Relaxed structures from a DFT study of the aqueous equilibrium [Mo(OH)(H2O)5]²⁺ ⇌ [Mo(OH)2(H2O)4]⁺ + H⁺

They can include metastable forms and fragments. Learned potentials proposed many of the starting structures.

A dissolved species (11 H, 1 Mo and 6 O atoms, charge +2, quartet), relaxed in B3LYP-D4 in a continuum of water:
18
pbc="F F F"
Mo -0.071 0.04 0.114
O 2.013 0.185 0.658
O -0.721 0.206 1.991
O -2.121 -0.114 -0.556
O 0.578 -0.112 -2.004
O 0.026 -2.107 0.322
O -0.122 2.184 -0.13
H -0.066 0.537 2.626
H -2.397 -0.967 -0.935
H 2.406 1.075 0.67
H 0.022 -2.455 1.231
H -0.687 2.68 0.488
H 1.335 -0.684 -2.218
H 2.287 -0.245 1.488
H 0.732 -2.58 -0.153
H -0.305 2.537 -1.018
H -2.804 0.126 0.096
H -0.103 -0.306 -2.671

A dissolved species (11 H, 1 Mo and 6 O atoms, charge +2, quartet), relaxed in B3LYP-D4 in a continuum of water:
18
pbc="F F F"
Mo -0.024 -0.044 -0.229
O -1.678 -1.389 0.122
O -0.297 0.85 1.787
O 0.27 -0.742 -2.072
O 1.285 -1.544 0.6
O -1.453 1.393 -0.979
O 1.605 1.331 -0.574
H -1.599 -2.016 0.862
H -0.952 0.437 2.375
H -0.222 -1.547 -2.293
H -1.437 1.568 -1.936
H 1.954 -1.926 0.005
H 2.235 1.094 -1.277
H -2.565 -0.995 0.187
H 0.493 1.005 2.333
H 2.138 1.605 0.193
H 1.74 -1.34 1.435
H -1.492 2.261 -0.539

A dissolved species (11 H, 1 Mo and 6 O atoms, charge +2, quartet), relaxed in B3LYP-D4 in a continuum of water:
18
pbc="F F F"
Mo -0.027 0.146 -0.157
O -1.553 1.463 0.618
O -0.653 -1.357 1.358
O 1.357 1.021 1.252
O 0.427 1.484 -1.562
O 1.51 -1.202 -0.847
O -1.442 -0.728 -1.538
H -2.382 1.062 0.933
H 2.175 -0.836 -1.458
H -1.482 -0.327 -2.424
H 0.982 1.601 1.938
H 1.191 2.047 -1.362
H -0.65 -2.297 1.11
H 2 -1.718 -0.183
H -1.806 2.216 0.056
H -1.391 -1.69 -1.677
H -0.235 -1.31 2.235
H 1.978 0.426 1.707

A dissolved species (11 H, 1 Mo and 6 O atoms, charge +2, quartet), relaxed in B3LYP-D4 in a continuum of water:
18
pbc="F F F"
Mo -0.087 0.166 0.222
O 0.07 -0.874 2.114
O 0.313 -1.747 -0.833
O -2.182 -0.334 0.172
O -0.238 1.194 -1.671
O 2.026 0.575 0.315
O -0.483 1.846 1.225
H 2.597 0.212 -0.384
H -0.602 2.629 0.666
H 0.897 -2.392 -0.399
H 0.966 -1.096 2.421
H -2.513 -0.871 -0.57
H -0.951 0.925 -2.276
H -0.465 -1.679 2.226
H 0.571 1.257 -2.209
H -2.817 0.393 0.297
H 2.297 1.5 0.446
H 0.6 -1.705 -1.761

A dissolved species with 12 outer waters (35 H, 1 Mo and 18 O atoms, charge +2, quartet), relaxed in B3LYP-D4 in a continuum of water:
54
pbc="F F F"
Mo 0.046 -0.396 -0.195
O -1.706 -1.67 -0.429
O -0.63 -0.03 1.838
O 0.67 -0.714 -2.13
O 1.235 -2.088 0.434
O -1.237 1.257 -0.705
O 1.807 0.788 0.04
H -1.624 -2.501 0.107
H -0.571 -0.756 2.511
H -0.024 -1.11 -2.685
H -1.495 1.349 -1.668
H 1.914 -2.322 -0.26
H 1.865 1.655 -0.448
H -2.532 -1.19 -0.134
H -0.389 0.831 2.267
H 2.133 0.937 0.969
H 1.707 -1.947 1.316
H -0.958 2.152 -0.366
O 0.9 1.615 -3.449
H 0.899 0.735 -2.974
H -0.054 1.77 -3.589
O -1.938 -1.464 -3.231
H -2.038 -1.728 -2.292
H -2.466 -2.09 -3.748
O 2.232 -1.66 2.825
H 1.381 -1.838 3.277
H 2.341 -0.683 2.855
O -1.947 1.272 -3.262
H -2.808 1.666 -3.469
H -2.059 0.294 -3.367
O -0.458 -2.18 3.454
H -1.031 -2.291 4.227
H -0.732 -2.865 2.801
O -0.283 3.55 0.273
H -0.759 4.383 0.134
H 0.51 3.576 -0.32
O -3.657 0.039 0.151
H -2.967 0.715 -0.007
H -3.885 0.123 1.09
O 0.109 2.405 2.73
H -0.341 2.872 3.449
H -0.032 2.94 1.91
O 1.781 3.047 -1.386
H 2.599 3.523 -1.594
H 1.47 2.612 -2.234
O 2.49 1.109 2.604
H 1.716 1.679 2.83
H 3.283 1.607 2.852
O -0.901 -3.683 1.165
H -0.968 -4.639 1.023
H -0.004 -3.417 0.862
O 2.746 -2.331 -1.746
H 2.652 -3.165 -2.231
H 2.005 -1.743 -2.073

A dissolved species with 12 outer waters (35 H, 1 Mo and 18 O atoms, charge +2, quartet), relaxed in B3LYP-D4 in a continuum of water:
54
pbc="F F F"
Mo -0.188 -0.021 -0.715
O -1.865 -1.357 -0.672
O -0.944 0.927 1.114
O 0.593 -0.927 -2.396
O 0.946 -1.373 0.546
O -1.405 1.265 -1.913
O 1.506 1.34 -0.857
H -1.741 -2.073 0.01
H -1.485 0.325 1.698
H -0.027 -1.49 -2.883
H -0.989 1.855 -2.61
H 1.671 -1.799 0.018
H 1.74 1.461 -1.814
H -2.732 -0.914 -0.428
H -0.287 1.389 1.705
H 2.352 0.96 -0.451
H 1.398 -0.94 1.328
H -2.039 1.815 -1.385
O -4.077 -0.189 0.253
H -3.756 -0.357 1.164
H -3.907 0.767 0.117
O -1.242 -2.929 1.396
H -1.268 -3.912 1.49
H -0.309 -2.663 1.276
O -0.242 2.782 -3.741
H -0.695 2.752 -4.598
H 0.578 2.244 -3.856
O -1.342 -5.653 1.655
H -1.824 -6.083 0.931
H -1.802 -5.94 2.459
O -2.484 -0.772 2.501
H -2.082 -1.647 2.274
H -2.548 -0.737 3.467
O 3.705 0.252 0.086
H 3.598 -0.601 -0.385
H 3.418 0.067 1.006
O -2.989 2.391 -0.062
H -3.209 3.321 0.096
H -2.28 2.152 0.573
O 2.292 -0.123 2.462
H 1.838 0.736 2.645
H 2.473 -0.533 3.321
O 2.773 -2.022 -1.318
H 3.023 -2.908 -1.616
H 2.021 -1.718 -1.901
O 1.851 1.09 -3.532
H 2.699 0.892 -3.957
H 1.424 0.217 -3.291
O 1.434 3.775 0.5
H 1.476 2.985 -0.085
H 2.311 4.184 0.437
O 0.883 2.192 2.596
H 1.155 2.889 1.941
H 0.599 2.656 3.399

A dissolved species with 12 outer waters (35 H, 1 Mo and 18 O atoms, charge +2, quartet), relaxed in B3LYP-D4 in a continuum of water:
54
pbc="F F F"
Mo -0.661 0.203 -0.83
O -2.498 -0.926 -0.839
O -1.001 0.811 1.255
O -0.292 -0.277 -2.799
O 0.348 -1.544 -0.078
O -1.786 1.923 -1.484
O 1.104 1.401 -0.908
H -2.434 -1.73 -0.267
H -1.656 0.276 1.782
H -0.913 -0.929 -3.159
H -1.488 2.234 -2.381
H 0.642 -2.242 -0.738
H 1.996 0.938 -0.962
H -3.263 -0.401 -0.46
H -0.18 0.91 1.809
H 1.196 2.169 -0.286
H 1.148 -1.354 0.505
H -1.758 2.679 -0.848
O 3.357 0.053 -1.074
H 3.046 -0.514 -1.819
H 3.199 -0.457 -0.25
O 2.456 -0.947 1.355
H 2.774 -1.618 2.004
H 2.17 -0.156 1.867
O -0.706 2.137 -3.92
H -1.314 2.095 -4.673
H -0.506 1.189 -3.683
O -1.52 3.487 0.706
H -1.528 2.609 1.148
H -2.197 4.025 1.145
O 2.132 -1.26 -3.174
H 1.22 -0.837 -3.117
H 2.413 -1.196 -4.098
O -1.873 -2.792 1.043
H -0.948 -2.55 0.815
H -1.916 -3.759 1.053
O 1.214 3.444 0.848
H 0.267 3.717 0.837
H 1.739 4.24 0.675
O 1.327 1.286 2.52
H 1.451 2.151 2.063
H 1.341 1.475 3.47
O 3.341 -2.916 3.049
H 4.182 -2.709 3.487
H 2.731 -3.118 3.777
O -2.841 -0.684 2.487
H -2.893 -0.754 3.452
H -2.571 -1.571 2.151
O -4.409 0.395 0.466
H -4.265 1.353 0.415
H -4.005 0.121 1.32
O 1.156 -3.376 -1.811
H 1.639 -2.757 -2.414
H 1.837 -3.952 -1.43

A dissolved species with 12 outer waters (35 H, 1 Mo and 18 O atoms, charge +2, quartet), relaxed in B3LYP-D4 in a continuum of water:
54
pbc="F F F"
Mo 0.129 0.219 -0.808
O -1.711 -0.481 0
O -0.075 1.971 0.486
O 0.293 -1.414 -2.067
O 1.18 -0.881 0.699
O -0.999 1.286 -2.315
O 1.976 1.042 -1.628
H -1.925 -1.46 -0.078
H -0.75 1.781 1.186
H 0.078 -2.252 -1.628
H -1.313 0.672 -3.028
H 2.129 -1.095 0.5
H 2.428 0.35 -2.18
H -1.853 -0.176 0.936
H 0.746 2.217 0.993
H 2.662 1.303 -0.952
H 1.13 -0.538 1.634
H -0.458 2.001 -2.751
O -2.358 -2.998 -0.38
H -1.598 -3.597 -0.432
H -2.731 -2.965 -1.3
O 0.789 3.092 -3.143
H 1.443 2.502 -2.711
H 1.037 3.107 -4.08
O 0.951 0.207 3.134
H 1.39 -0.191 3.901
H 1.441 1.039 2.93
O 2.116 2.387 1.983
H 2.871 2.084 1.421
H 2.362 3.255 2.337
O -4.71 -0.713 5.188
H -5.456 -0.537 5.783
H -4.072 -1.196 5.738
O -1.575 -0.882 -3.842
H -1.283 -0.957 -4.763
H -0.809 -1.2 -3.274
O 3.894 1.367 0.216
H 4.736 1.778 -0.033
H 4.046 0.391 0.221
O -1.658 0.79 2.343
H -0.869 0.524 2.86
H -2.361 1.068 2.985
O -3.421 -2.677 -2.864
H -3.438 -3.469 -3.423
H -2.798 -2.055 -3.313
O -3.653 1.55 4.017
H -4.027 0.766 4.488
H -3.364 2.153 4.719
O 2.858 -1.262 -2.675
H 3.136 -1.543 -3.559
H 1.888 -1.493 -2.575
O 3.721 -1.332 -0.076
H 3.58 -1.454 -1.046
H 4.253 -2.083 0.226

A dissolved species with 12 outer waters (35 H, 1 Mo and 18 O atoms, charge +2, quartet), relaxed in B3LYP-D4 in a continuum of water:
54
pbc="F F F"
Mo -0.342 -0.593 -0.301
O -1.657 -2.299 -0.465
O -1.067 -0.306 1.714
O 0.36 -0.888 -2.227
O 1.134 -1.88 0.593
O -1.917 0.678 -1.076
O 0.907 1.135 -0.13
H -1.48 -2.968 0.252
H -2.012 -0.027 1.874
H 0.064 -1.728 -2.608
H -1.717 0.936 -2.015
H 1.713 -2.43 -0.02
H 0.668 1.905 -0.725
H -2.611 -2.04 -0.418
H -0.473 0.177 2.346
H 1.892 1.014 -0.193
H 1.758 -1.413 1.216
H -2.015 1.54 -0.569
O 0.752 0.962 3.224
H 0.762 0.831 4.184
H 1.571 0.529 2.879
O 2.983 -0.951 -2.387
H 1.977 -0.877 -2.403
H 3.29 -0.814 -3.295
O 3.544 0.657 -0.308
H 4.129 1.4 -0.519
H 3.489 0.092 -1.125
O 2.678 -3.278 -1.025
H 3.479 -3.599 -0.583
H 2.973 -2.533 -1.604
O -4.023 -0.977 -0.405
H -3.497 -0.282 -0.859
H -4.816 -1.121 -0.944
O -0.507 3.281 2.389
H 0.149 3.984 2.264
H 0.013 2.489 2.658
O -3.653 0.252 2.047
H -3.859 1.194 1.944
H -3.975 -0.171 1.218
O 0.132 3.149 -1.693
H -0.177 2.614 -2.455
H -0.68 3.322 -1.171
O -1.987 3.01 0.152
H -2.818 3.488 0.288
H -1.469 3.092 0.998
O -0.729 -3.811 1.535
H 0.082 -3.274 1.418
H -0.466 -4.719 1.318
O -0.766 1.173 -3.453
H -0.268 0.349 -3.177
H -1.114 1.015 -4.343
O 2.818 -0.427 2.076
H 3.271 -0.01 1.304
H 3.508 -0.852 2.607

A dissolved species with 12 outer waters (35 H, 1 Mo and 18 O atoms, charge +2, quartet), relaxed in B3LYP-D4 in a continuum of water:
54
pbc="F F F"
Mo 0.009 -0.132 -0.118
O -1.303 -1.838 -0.035
O -0.728 0.694 1.758
O 0.696 -0.688 -1.987
O 1.448 -1.327 0.942
O -1.59 0.981 -1.083
O 1.327 1.551 -0.127
H -1.155 -2.368 0.794
H -1.571 0.307 2.133
H 0.311 -1.518 -2.307
H -1.34 1.212 -2.015
H 1.942 -2.019 0.403
H 1.059 2.323 -0.704
H -2.266 -1.58 -0.066
H -0.056 0.798 2.493
H 2.302 1.395 -0.251
H 2.148 -0.833 1.456
H -1.753 1.841 -0.609
O -1.596 3.117 0.508
H -2.41 3.506 0.862
H -1.288 2.476 1.183
O 2.788 -3.079 -0.504
H 3.558 -3.434 -0.033
H 3.151 -2.441 -1.165
O -5.934 -1.65 -1.38
H -5.751 -2.088 -2.227
H -6.593 -0.971 -1.595
O 1.162 0.99 3.596
H 2.002 0.775 3.128
H 1.253 1.915 3.874
O 3.301 -0.969 -2.137
H 3.606 -0.984 -3.056
H 2.301 -0.828 -2.164
O -0.258 1.405 -3.376
H 0.192 0.579 -3.044
H -0.557 1.222 -4.279
O 3.349 0.094 2.154
H 3.732 0.454 1.318
H 4.061 -0.389 2.6
O 3.923 0.95 -0.363
H 4.548 1.618 -0.681
H 3.845 0.262 -1.077
O -0.462 -2.946 2.256
H -0.226 -3.886 2.259
H 0.368 -2.473 2.039
O 0.392 3.534 -1.628
H 0.099 2.959 -2.366
H -0.394 3.644 -1.062
O -3.061 -0.33 2.514
H -3.64 0.307 2.959
H -3.446 -0.448 1.613
O -3.698 -0.7 -0.131
H -3.297 0.018 -0.656
H -4.501 -1.012 -0.617
